Relaxed surfaces of Tl3NbS4 (I-43m)

Miller indices refer to the conventional cell with roughly a = 7.7 Å. A slab's termination, or an adsorbate's site, needn't be the most stable one. Unless it was free, the lattice is the bulk crystal's, which may come from another functional.

A (110) slab (4 Nb, 16 S and 12 Tl atoms), relaxed in r2SCAN+rVV10 with the first 12 atoms held:
32
Lattice="6.6141 0 0 -2.2047 6.2359 0 0 0 36.3817" pbc="T T F"
Nb 0 0 15.491
S 2.283 0 15.491
S -0.761 2.153 15.491
Tl 2.205 3.118 15.491
S 3.648 5.16 17.355
Tl 4.409 1.559 18.191
Tl 0 4.677 18.191
S 1.444 2.042 19.027
Tl 0 0 20.891
Nb 2.205 3.118 20.891
S 4.488 3.118 20.891
S 1.444 5.271 20.891
Tl 4.085 1.046 7.839
S 1.349 1.954 8.241
S 4.394 2.992 9.991
Nb 2.113 3.127 10.03
S 1.453 5.317 10.129
Tl -1.96 6.126 10.172
S 1.407 2.067 11.934
Tl 4.397 1.553 12.731
Tl 0.054 4.675 12.842
S 3.658 5.152 13.628
S 1.453 2.034 22.754
Tl 4.463 1.557 23.54
Tl -0.013 4.671 23.65
S 3.612 5.185 24.448
Tl 2.45 3.009 26.21
S -0.752 2.199 26.253
Nb 6.522 0.009 26.352
S -0.015 6.11 26.39
S 3.554 5.072 28.14
Tl -0.325 4.164 28.543
